Relaxed structures from a DFT study of the asymmetric 48.2° grain boundary (5 -7 1)/(-1 -1 1) (Σ15) in L12 Al3Li

They can include metastable forms and reference structures, such as a clean host or a free molecule. Learned potentials proposed many of the starting structures, and made any amorphous part.

A form of the boundary (204 Al and 68 Li atoms), relaxed in r2SCAN:
272
Lattice="9.8003 0 0.0054 4.9001 14.1455 -0.003 1.9966 -6.8825 32.1807" pbc="T T T"
Al 0 0 0
Al 4.9 0 0
Li 2.45 7.073 0
Al 7.35 7.073 0
Al 4.084 4.797 0.454
Li 8.981 4.801 0.457
Al 6.544 11.882 0.457
Al 11.438 11.881 0.468
Li 5.716 2.542 0.932
Al 10.622 2.545 0.927
Al 8.171 9.619 0.934
Al 13.067 9.622 0.935
Li 2.453 0.282 1.383
Al 7.351 0.268 1.39
Al 4.895 7.349 1.383
Al 9.797 7.354 1.378
Al 6.533 5.077 1.838
Al 11.435 5.086 1.811
Li 13.888 12.143 1.819
Al 8.992 12.157 1.831
Al 3.274 2.83 2.328
Al 8.169 2.82 2.338
Al 5.721 9.893 2.323
Li 10.623 9.905 2.354
Al 9.809 0.547 2.745
Al 4.909 0.558 2.773
Li 7.348 7.63 2.758
Al 12.244 7.626 2.756
Li 4.084 5.351 3.229
Al 8.982 5.364 3.231
Al 6.546 12.435 3.238
Al 11.433 12.423 3.264
Al 5.73 3.106 3.703
Li 10.639 3.11 3.684
Al 8.179 10.189 3.71
Al 13.072 10.179 3.737
Al 2.445 0.815 4.134
Li 7.348 0.82 4.127
Al 4.896 7.898 4.132
Al 9.785 7.9 4.145
Al 11.43 5.626 4.535
Al 13.898 12.68 4.532
Al 6.539 5.629 4.585
Li 9 12.692 4.557
Li 5.735 10.457 5.125
Al 3.266 3.41 5.152
Al 8.209 3.359 5.163
Al 10.633 10.463 5.217
Al 9.807 1.149 5.454
Al 4.889 1.163 5.49
Al 7.342 8.241 5.5
Li 12.237 8.227 5.486
Al 1.614 -1.198 6.029
Al 4.06 5.933 6
Li 8.948 5.854 6.045
Al 6.481 -1.153 6.099
Al 10.653 3.643 6.612
Li 5.753 3.692 6.603
Al 8.168 10.732 6.631
Al 13.093 10.758 6.608
Li 2.391 1.359 6.827
Al 7.3 1.363 6.854
Al 9.68 8.425 6.856
Al 4.866 8.459 6.856
Al 8.985 -0.8 7.134
Al 11.447 6.257 7.112
Al 4.05 -0.802 7.153
Al 6.495 6.331 7.198
Li 10.716 10.775 8.275
Li 3.394 3.682 8.351
Li 8.321 3.66 8.382
Li 5.834 10.785 8.406
Al 1.109 -0.609 9.064
Al 5.939 -0.589 9.096
Al 5.93 2.174 9.111
Al 10.825 2.182 9.13
Li 3.541 6.464 9.059
Al 8.398 6.463 9.135
Al 13.198 9.292 9.087
Al 10.831 7.902 9.215
Al 8.36 9.285 9.171
Al 8.423 0.806 9.263
Al 3.49 0.857 9.282
Al 5.95 4.952 9.321
Al 10.735 4.987 9.251
Al 5.927 7.958 9.295
Al 8.295 12.033 9.308
Li 13.214 12.056 9.306
Li 5.149 -2.043 11.444
Al 10.038 -2.004 11.438
Al 7.52 2.242 11.435
Al 9.967 3.594 11.449
Al 12.436 5.023 11.44
Al 2.66 -0.611 11.505
Al 7.548 -0.63 11.478
Al 5.129 0.795 11.49
Li 10.005 0.793 11.51
Al 2.62 2.253 11.489
Li 5.05 3.606 11.498
Al 7.565 5.048 11.457
Al 5.094 6.444 11.476
Li 9.999 6.458 11.507
Al 7.546 7.861 11.517
Al 12.464 7.852 11.466
Li 5.077 9.323 11.476
Al 10.002 9.294 11.463
Al 7.532 10.688 11.507
Al 12.457 10.658 11.474
Li 1.818 -2.024 13.806
Al 6.725 -2.038 13.793
Al 4.279 -0.617 13.778
Al 9.184 -0.628 13.78
Li 6.736 0.794 13.783
Al 11.644 0.814 13.785
Al 4.273 2.208 13.802
Al 9.176 2.206 13.783
Al 6.718 3.621 13.769
Li 11.618 3.642 13.778
Al 4.268 5.033 13.785
Al 9.182 5.046 13.785
Li 6.725 6.44 13.79
Al 11.634 6.454 13.77
Al 9.187 7.883 13.784
Al 14.076 7.868 13.785
Al 6.721 9.276 13.8
Li 11.633 9.277 13.788
Al 9.171 10.699 13.767
Al 14.069 10.706 13.766
Al 3.457 -2.04 16.099
Li 8.358 -2.037 16.09
Al 5.908 -0.62 16.089
Al 10.806 -0.616 16.088
Li 3.455 0.791 16.086
Al 8.359 0.794 16.086
Al 5.906 2.206 16.093
Al 10.806 2.213 16.082
Al 3.457 3.625 16.088
Li 8.357 3.625 16.088
Al 5.909 5.037 16.095
Al 10.809 5.044 16.084
Al 8.355 6.456 16.091
Li 13.26 6.459 16.091
Al 5.909 7.866 16.089
Al 10.807 7.87 16.088
Li 8.357 9.287 16.087
Al 13.258 9.29 16.078
Al 5.907 10.698 16.085
Al 10.807 10.698 16.085
Al 2.645 -3.456 18.41
Al 7.544 -3.449 18.409
Li 5.082 -2.027 18.389
Al 9.994 -2.026 18.376
Al 2.638 -0.618 18.392
Al 7.528 -0.633 18.392
Al 5.08 0.796 18.407
Li 9.99 0.81 18.387
Al 7.533 2.204 18.392
Al 12.446 2.217 18.392
Li 5.097 3.608 18.399
Al 9.997 3.629 18.408
Al 7.538 5.044 18.394
Al 12.442 5.042 18.374
Al 5.07 6.436 18.392
Li 9.979 6.456 18.394
Al 7.53 7.878 18.397
Al 12.436 7.867 18.399
Al 9.989 9.288 18.384
Li 14.897 9.274 18.371
Al 4.257 -3.408 20.703
Al 9.183 -3.438 20.67
Li 11.637 -2.073 20.701
Al 6.713 -2.044 20.713
Al 4.25 -0.602 20.711
Al 9.168 -0.611 20.66
Li 6.716 0.792 20.67
Al 11.621 0.806 20.701
Al 4.279 2.227 20.737
Al 9.15 2.202 20.719
Li 11.665 3.644 20.679
Al 6.747 3.656 20.728
Al 9.195 5.008 20.742
Al 14.095 4.997 20.688
Li 6.709 6.457 20.667
Al 11.586 6.455 20.687
Al 9.167 7.88 20.699
Al 14.055 7.861 20.671
Al 6.676 9.254 20.739
Li 11.565 9.294 20.733
Li 3.501 -4.806 22.871
Al 8.419 -4.782 22.869
Al 10.788 -0.708 22.881
Al 5.979 2.263 22.926
Al 10.765 2.298 22.856
Al 8.291 6.444 22.913
Al 13.225 6.393 22.895
Al 8.355 -2.035 23.005
Al 5.883 -0.652 22.962
Al 8.317 0.787 23.042
Al 5.889 5.068 23.047
Al 3.516 -2.042 23.09
Li 13.173 0.786 23.118
Al 10.785 5.076 23.066
Al 10.776 7.839 23.08
Al 15.605 7.859 23.113
Li 10.88 -3.535 23.771
Li 8.394 3.59 23.795
Li 13.321 3.568 23.825
Li 5.999 -3.525 23.902
Al 10.22 0.919 24.979
Al 7.729 8.05 25.043
Al 12.665 8.052 25.023
Al 5.268 0.993 25.064
Al 7.035 -1.175 25.321
Al 11.849 -1.209 25.32
Al 9.415 5.887 25.323
Li 14.324 5.891 25.35
Al 8.547 -3.482 25.545
Al 3.621 -3.508 25.569
Al 6.062 3.607 25.565
Li 10.962 3.558 25.573
Li 7.767 1.396 26.132
Al 10.233 8.403 26.077
Al 15.1 8.448 26.148
Al 12.655 1.317 26.177
Li 4.478 -0.977 26.691
Al 9.373 -0.99 26.677
Al 6.907 6.101 26.723
Al 11.826 6.087 26.687
Al 6.082 -3.213 26.96
Al 13.449 3.84 27.024
Al 8.506 3.891 27.014
Li 10.979 -3.207 27.051
Al 2.816 -5.43 27.645
Li 7.715 -5.442 27.62
Al 5.285 1.624 27.642
Al 10.176 1.621 27.592
Al 6.93 -0.65 28.032
Al 11.818 -0.648 28.045
Li 9.367 6.43 28.05
Al 14.27 6.435 28.043
Al 3.642 -2.929 28.44
Al 8.536 -2.939 28.467
Li 6.076 4.141 28.493
Al 10.984 4.144 28.474
Al 5.281 -5.173 28.912
Al 10.169 -5.185 28.938
Al 7.732 1.886 28.946
Li 12.631 1.899 28.948
Al 4.47 -0.376 29.421
Li 9.367 -0.38 29.419
Al 6.905 6.703 29.431
Al 11.806 6.692 29.404
Li 6.092 -2.655 29.823
Al 8.546 4.43 29.838
Al 13.441 4.42 29.849
Al 10.993 -2.643 29.853
Al 7.723 -4.907 30.346
Al 10.181 2.173 30.338
Li 2.826 -4.893 30.358
Al 5.28 2.164 30.366
Al 6.918 -0.104 30.799
Al 11.82 -0.099 30.794
Al 9.364 6.982 30.787
Li 14.262 6.968 30.794
Al 3.647 -2.372 31.242
Al 8.544 -2.369 31.243
Li 10.999 4.708 31.245
Al 6.092 4.706 31.25
Al 5.276 -4.631 31.709
Al 10.171 -4.632 31.72
Li 7.734 2.449 31.72
Al 12.631 2.453 31.723

A form of the boundary (195 Al and 65 Li atoms), relaxed in r2SCAN:
260
Lattice="9.8003 0 -0.0042 4.9001 14.1455 0.0112 2.0316 5.654 30.8377" pbc="T T T"
Al 5.72 5.943 0.226
Li 10.62 5.942 0.24
Al 13.058 13.02 0.245
Al 8.161 13.018 0.253
Al 2.458 3.666 0.684
Li 7.351 3.669 0.669
Al 4.886 10.753 0.712
Al 9.785 10.752 0.715
Li 4.1 1.406 1.137
Al 8.994 1.405 1.118
Al 6.527 8.492 1.146
Al 11.432 8.487 1.148
Al 3.272 6.229 1.629
Al 8.181 6.229 1.627
Al 10.619 13.303 1.635
Li 5.713 13.307 1.671
Al 4.915 3.955 2.065
Al 9.811 3.959 2.057
Al 7.342 11.039 2.105
Li 12.234 11.042 2.091
Li 8.979 8.776 2.541
Al 1.642 1.682 2.561
Al 6.543 1.696 2.55
Al 4.062 8.777 2.561
Li 5.721 6.523 2.983
Al 10.627 6.519 3.018
Al 8.17 13.581 3.04
Al 13.062 13.583 3.016
Li 2.47 4.249 3.417
Al 7.348 4.214 3.403
Al 4.872 11.314 3.485
Al 9.79 11.315 3.47
Li 8.995 1.934 3.827
Al 4.119 1.953 3.867
Al 6.5 9.028 3.895
Al 11.426 9.044 3.911
Al 8.18 6.821 4.425
Li 10.637 13.867 4.437
Al 3.296 6.787 4.518
Al 5.721 13.874 4.538
Al 4.92 4.586 4.783
Al 9.812 4.564 4.774
Li 7.327 11.668 4.876
Al 12.241 11.653 4.857
Al 1.625 2.258 5.301
Al 8.928 9.349 5.303
Al 6.54 2.229 5.378
Li 4.007 9.288 5.413
Al 5.739 7.068 5.867
Li 10.64 7.092 5.926
Al 13.083 14.142 5.934
Al 8.209 14.214 5.942
Al 7.333 4.795 6.117
Al 2.383 4.762 6.171
Al 4.799 11.836 6.232
Al 9.781 11.895 6.205
Al 9.025 2.597 6.418
Al 4.096 2.659 6.478
Al 6.532 9.681 6.468
Al 11.327 9.712 6.532
Al 3.372 7.06 7.525
Li 5.836 14.212 7.618
Li 8.248 7.103 7.661
Li 10.812 14.222 7.705
Li 8.658 9.938 8.157
Li 1.085 2.824 8.444
Li 5.882 5.6 8.437
Al 10.821 5.606 8.446
Al 3.465 9.884 8.419
Al 5.964 2.796 8.463
Al 8.385 4.247 8.542
Al 5.631 8.323 8.482
Al 8.422 12.735 8.46
Al 13.292 12.743 8.48
Al 3.481 4.278 8.586
Li 5.961 11.285 8.592
Al 10.924 11.44 8.628
Al 8.4 15.449 8.631
Al 13.229 15.51 8.617
Al 10.939 8.288 8.688
Li 7.546 8.496 10.689
Al 2.645 2.804 10.813
Li 7.547 2.839 10.848
Al 5.106 4.234 10.804
Al 10.015 4.219 10.798
Li 2.646 5.693 10.793
Al 7.558 5.66 10.784
Al 5.118 7.045 10.811
Al 9.958 7.027 10.831
Al 12.51 8.515 10.841
Al 5.107 9.909 10.797
Al 9.985 9.932 10.768
Al 7.578 11.329 10.772
Al 5.075 12.759 10.793
Al 9.984 12.799 10.812
Li 7.5 14.128 10.823
Al 12.417 14.125 10.816
Al 14.888 15.544 10.779
Al 10.024 15.576 10.795
Li 12.471 11.331 10.852
Li 4.282 2.842 13.115
Al 9.189 2.826 13.103
Al 1.829 4.256 13.111
Al 6.746 4.267 13.114
Li 9.177 5.65 13.128
Al 4.275 5.658 13.13
Al 6.731 7.09 13.076
Al 11.613 7.093 13.103
Li 4.284 8.5 13.125
Al 9.172 8.497 13.097
Al 6.734 9.903 13.103
Al 11.612 9.904 13.09
Al 4.29 11.331 13.102
Li 9.172 11.332 13.111
Al 6.731 12.718 13.108
Al 11.615 12.733 13.129
Li 14.075 14.148 13.099
Al 9.164 14.161 13.113
Al 6.729 15.563 13.124
Al 11.63 15.571 13.132
Al 5.909 2.842 15.417
Li 10.81 2.842 15.412
Al 3.461 4.257 15.419
Al 8.361 4.253 15.418
Li 5.921 5.675 15.404
Al 10.819 5.675 15.413
Al 3.465 7.084 15.421
Al 8.367 7.087 15.416
Al 5.916 8.498 15.406
Li 10.814 8.509 15.401
Al 8.359 9.914 15.417
Al 13.26 9.914 15.412
Li 5.904 11.319 15.432
Al 10.803 11.331 15.428
Al 8.352 12.741 15.417
Al 13.254 12.745 15.412
Al 5.9 14.154 15.42
Li 10.798 14.154 15.429
Al 8.358 15.575 15.416
Al 13.258 15.571 15.414
Al 5.089 4.258 17.702
Al 9.99 4.265 17.709
Li 2.643 5.68 17.734
Al 7.555 5.667 17.72
Al 5.104 7.096 17.704
Al 9.988 7.111 17.725
Li 7.547 8.496 17.722
Al 12.429 8.497 17.731
Al 5.106 9.925 17.743
Al 9.984 9.925 17.73
Al 7.547 11.332 17.736
Li 12.435 11.329 17.708
Al 5.105 12.735 17.73
Li 7.542 14.179 17.705
Al 12.443 14.17 17.704
Al 9.973 15.562 17.719
Al 14.89 15.573 17.722
Al 7.529 17.003 17.731
Li 12.437 16.987 17.718
Al 9.988 12.738 17.758
Al 6.695 4.252 20.038
Al 4.302 5.704 20.017
Li 9.219 5.7 20.01
Al 6.735 7.03 20.022
Al 11.644 7.07 20.041
Li 4.248 8.498 19.982
Al 11.612 9.919 20.036
Al 4.209 11.313 19.992
Al 6.761 12.802 20.002
Al 11.601 12.784 20.022
Li 14.072 14.136 20.04
Al 9.161 14.169 20.049
Al 6.704 15.609 20.035
Al 11.613 15.595 20.029
Li 9.171 16.989 19.985
Al 14.074 17.025 20.02
Al 1.831 4.285 20.054
Al 9.141 8.499 20.061
Al 6.734 9.896 20.065
Li 9.173 11.333 20.145
Al 5.78 11.541 22.145
Al 3.49 4.318 22.217
Al 8.319 4.379 22.203
Al 5.795 8.389 22.205
Li 10.758 8.543 22.241
Al 13.238 15.551 22.247
Al 8.334 15.581 22.291
Al 3.427 7.086 22.353
Al 8.297 7.093 22.373
Al 13.254 9.944 22.414
Al 11.088 11.505 22.351
Al 5.898 14.222 22.388
Li 10.837 14.229 22.397
Al 10.755 17.033 22.371
Li 15.634 17.005 22.389
Li 8.061 9.891 22.676
Li 5.907 5.607 23.128
Li 10.883 5.617 23.215
Li 8.47 12.725 23.172
Al 13.347 12.768 23.308
Al 5.392 10.116 24.301
Al 10.187 10.147 24.365
Al 7.694 17.232 24.415
Al 12.623 17.169 24.355
Al 6.938 7.933 24.628
Al 11.919 7.992 24.602
Al 9.385 15.033 24.716
Al 14.336 15.066 24.662
Al 8.51 5.614 24.891
Al 3.636 5.686 24.899
Li 6.079 12.736 24.907
Al 10.98 12.761 24.967
Li 12.711 10.541 25.42
Al 7.791 10.48 25.53
Al 10.179 17.6 25.456
Al 15.094 17.57 25.532
Al 4.478 8.176 25.976
Li 9.392 8.16 25.957
Al 11.799 15.242 26.05
Al 6.907 15.264 26.059
Al 10.998 5.954 26.295
Al 13.423 13.042 26.315
Li 6.082 5.961 26.396
Al 8.538 13.008 26.409
Al 5.293 10.784 26.922
Al 10.218 10.801 26.938
Li 7.724 17.894 27.006
Al 12.6 17.875 26.966
Al 11.847 8.515 27.349
Al 6.929 8.513 27.363
Al 9.371 15.614 27.431
Li 14.248 15.58 27.417
Al 3.656 6.246 27.817
Al 8.549 6.248 27.793
Al 6.092 13.31 27.815
Li 10.998 13.305 27.85
Li 7.74 11.052 28.292
Al 12.657 11.051 28.272
Al 10.176 18.133 28.283
Al 15.077 18.147 28.272
Li 4.485 8.787 28.742
Al 9.377 8.789 28.729
Al 6.908 15.869 28.776
Al 11.804 15.874 28.769
Al 6.1 6.525 29.198
Li 11.006 6.521 29.162
Al 8.538 13.6 29.206
Al 13.446 13.6 29.204
Al 5.287 11.342 29.685
Al 10.192 11.336 29.688
Al 7.725 18.424 29.715
Li 12.619 18.423 29.697
Al 6.934 9.076 30.119
Al 11.832 9.075 30.122
Al 14.261 16.162 30.15
Li 9.368 16.159 30.164
Al 3.661 6.809 30.588
Al 8.558 6.811 30.58
Li 6.099 13.886 30.593
Al 10.999 13.885 30.607

A form of the boundary (192 Al and 64 Li atoms), relaxed in r2SCAN:
256
Lattice="9.8003 0 0.0087 4.9001 14.1455 -0.0029 -4.8092 1.9976 30.3298" pbc="T T T"
Al 0 0 0
Li 2.45 7.073 0
Al 7.35 7.073 0
Li 8.981 4.808 0.437
Al 4.079 4.806 0.456
Al 6.539 11.89 0.464
Al 11.435 11.885 0.46
Al 0.816 2.542 0.911
Li 5.716 2.534 0.908
Al 3.279 9.607 0.917
Al 8.171 9.618 0.911
Li 2.453 0.292 1.422
Al 7.36 0.27 1.393
Al 4.902 7.358 1.408
Al 9.805 7.356 1.411
Al 1.629 5.093 1.84
Al 6.536 5.082 1.821
Al 8.991 12.162 1.846
Li 4.098 12.172 1.852
Al 3.249 2.814 2.342
Al 8.159 2.821 2.313
Al 5.719 9.9 2.331
Li 10.63 9.895 2.321
Al 0.013 0.571 2.797
Al 4.9 0.564 2.792
Al 2.447 7.63 2.793
Li 7.362 7.65 2.758
Al 8.97 5.339 3.18
Li 4.071 5.351 3.19
Al 6.546 12.441 3.246
Al 11.457 12.436 3.222
Li 0.811 3.069 3.628
Al 5.736 3.062 3.606
Al 8.182 10.168 3.63
Al 3.289 10.153 3.658
Li 7.368 0.83 4.185
Al 4.931 7.9 4.237
Al 2.475 0.864 4.275
Al 9.787 7.95 4.252
Al 6.513 5.687 4.53
Al 1.594 5.693 4.582
Al 4.102 12.778 4.635
Li 9.017 12.772 4.582
Al 8.103 3.333 5.139
Al 3.18 3.39 5.15
Li 5.704 10.415 5.144
Al 10.629 10.461 5.13
Al -0.012 1.134 5.685
Al 4.901 1.163 5.658
Li 2.46 8.191 5.68
Al 7.346 8.182 5.682
Al 4.012 5.891 5.916
Al 8.88 5.903 5.901
Al 6.508 13.007 5.939
Al 11.461 12.987 5.947
Al 0.748 3.736 6.209
Al 5.671 3.743 6.194
Al 8.228 10.778 6.224
Al 3.272 10.8 6.267
Li 2.451 1.157 7.359
Li 4.947 8.144 7.44
Li 9.827 8.192 7.435
Li 7.34 1.104 7.487
Li 9.79 13.689 8.073
Al 7.488 3.827 8.184
Al 2.573 3.855 8.184
Al 2.598 6.609 8.192
Al 7.449 6.636 8.192
Li 4.93 13.704 8.193
Al -0.009 2.374 8.324
Al 7.344 9.418 8.302
Al 4.966 10.862 8.294
Al 9.857 10.868 8.339
Al 7.355 12.256 8.343
Al 4.883 2.374 8.368
Al 5.053 5.283 8.355
Li 9.907 5.263 8.362
Al 2.452 9.414 8.358
Al 12.257 12.262 8.396
Al -0.743 0.987 10.547
Li 1.727 2.393 10.501
Al 6.628 2.418 10.501
Al 1.728 5.229 10.547
Al 4.133 6.664 10.533
Al 9.023 6.673 10.543
Al 6.554 8.032 10.528
Al 9.025 9.433 10.542
Al 4.136 9.454 10.529
Al 4.143 0.95 10.561
Al 4.15 3.838 10.606
Al 9.063 3.832 10.581
Li 6.628 5.241 10.598
Li 1.656 8.012 10.572
Li 6.57 10.876 10.619
Al 11.495 10.868 10.639
Al 4.138 12.304 10.568
Al 9.051 12.31 10.561
Al 6.597 13.724 10.562
Li 11.508 13.752 10.579
Al 0.871 0.995 12.845
Al 5.773 1.006 12.846
Al 3.329 2.395 12.861
Li 8.228 2.41 12.865
Al 0.885 3.813 12.856
Al 5.785 3.809 12.86
Li 3.325 5.24 12.873
Al 8.244 5.244 12.864
Al 0.874 6.644 12.879
Al 5.771 6.645 12.87
Al 3.313 8.066 12.862
Li 8.215 8.063 12.852
Al 5.78 9.472 12.868
Al 10.671 9.472 12.885
Li 3.343 10.888 12.877
Al 8.238 10.887 12.854
Al 5.782 12.313 12.866
Al 10.675 12.304 12.885
Al 3.324 13.718 12.874
Li 8.221 13.715 12.893
Al 0.058 2.398 15.159
Li 4.957 2.403 15.161
Al 2.507 3.821 15.171
Al 7.408 3.82 15.164
Li 0.063 5.228 15.164
Al 4.96 5.236 15.169
Al 7.409 6.647 15.161
Al 2.506 6.65 15.17
Al 0.059 8.064 15.168
Li 4.959 8.064 15.168
Al 2.509 9.481 15.174
Al 7.412 9.478 15.165
Al 4.958 10.892 15.166
Li 9.855 10.899 15.171
Al 2.51 12.307 15.171
Al 7.411 12.307 15.164
Li 4.961 13.725 15.174
Al 9.86 13.73 15.176
Al 2.509 15.137 15.165
Al 7.409 15.137 15.165
Li 1.697 2.412 17.442
Al 6.594 2.409 17.461
Al -0.757 3.823 17.451
Al 4.136 3.814 17.469
Al 1.68 5.24 17.481
Li 6.575 5.239 17.458
Al -0.753 6.655 17.451
Al 4.138 6.655 17.467
Li 1.703 8.065 17.483
Al 6.605 8.062 17.473
Al 4.147 9.483 17.465
Al 9.044 9.484 17.457
Al 1.674 10.883 17.471
Li 6.593 10.888 17.462
Al 4.133 12.319 17.475
Al 9.033 12.314 17.48
Li 1.69 13.718 17.47
Al 6.589 13.733 17.474
Al 4.145 15.121 17.489
Al 9.047 15.133 17.49
Al -1.578 5.26 19.696
Li 3.348 5.252 19.716
Li 3.29 10.886 19.737
Al 5.768 12.289 19.729
Li -1.59 2.376 19.756
Al 3.321 2.404 19.773
Al 0.867 3.817 19.774
Al 5.78 3.824 19.767
Al 0.893 6.695 19.793
Al 5.782 6.674 19.806
Al 3.364 8.096 19.807
Li 8.262 8.116 19.763
Al 0.895 9.455 19.792
Al 5.785 9.463 19.802
Al 8.19 10.899 19.789
Al 0.855 12.295 19.754
Al 3.29 13.709 19.834
Li 8.191 13.735 19.834
Al 10.661 15.141 19.788
Al 5.775 15.177 19.775
Al -2.339 3.866 21.939
Al 2.563 3.872 21.992
Al 0.061 5.26 21.996
Al 4.952 5.266 22.041
Al 2.574 6.71 22.033
Al 7.466 6.714 21.977
Al 4.865 10.844 21.98
Li 0.011 10.864 21.973
Al 5.035 13.754 21.968
Al 9.927 13.754 22.011
Li 4.988 2.424 22.142
Al 2.469 9.491 22.143
Al 7.32 9.518 22.143
Al 2.43 12.301 22.151
Al 7.345 12.272 22.151
Li 0.128 2.439 22.262
Li 2.578 15.023 22.848
Li 0.091 7.936 22.9
Li 4.971 7.983 22.895
Li 7.467 14.971 22.976
Al 1.69 5.35 24.111
Al 6.646 5.328 24.068
Al 4.247 12.385 24.141
Al 9.17 12.391 24.126
Al -1.543 3.14 24.388
Al 3.41 3.121 24.396
Al 1.038 10.225 24.434
Al 5.906 10.237 24.419
Al 2.572 7.946 24.653
Li 7.458 7.937 24.655
Al 5.017 14.965 24.677
Al 9.93 14.994 24.65
Al -0.711 5.666 25.205
Li 4.214 5.713 25.191
Al 6.738 12.737 25.185
Al 1.815 12.795 25.197
Al 5.816 3.35 25.7
Li 0.901 3.356 25.753
Al 3.405 10.441 25.805
Al 8.324 10.435 25.753
Al 0.131 8.177 26.083
Al 4.987 8.228 26.098
Al 7.443 15.264 26.06
Li 2.55 15.298 26.15
Al 1.736 5.96 26.705
Al 6.629 5.974 26.677
Al 4.182 13.066 26.729
Li 9.107 13.059 26.707
Al -1.539 3.692 27.113
Al 3.372 3.686 27.089
Li 5.847 10.776 27.145
Al 0.948 10.789 27.156
Al 7.471 8.498 27.542
Al 5.018 15.564 27.543
Al 9.905 15.557 27.538
Li 2.556 8.478 27.577
Li -0.712 6.233 28.015
Al 4.199 6.228 28.004
Al 1.759 13.307 28.022
Al 6.668 13.314 27.993
Al 0.927 3.966 28.489
Li 5.82 3.956 28.483
Al 3.382 11.046 28.514
Al 8.289 11.035 28.495
Al 0.113 8.772 28.924
Al 5.016 8.77 28.927
Li 7.465 15.836 28.913
Al 2.558 15.858 28.942
Al 1.747 6.51 29.424
Al 6.639 6.521 29.418
Li 4.202 13.594 29.427
Al 9.102 13.585 29.424
Al -1.517 4.243 29.875
Al 3.379 4.238 29.871
Li 0.937 11.32 29.898
Al 5.839 11.321 29.879
Al 0.091 1.998 30.33
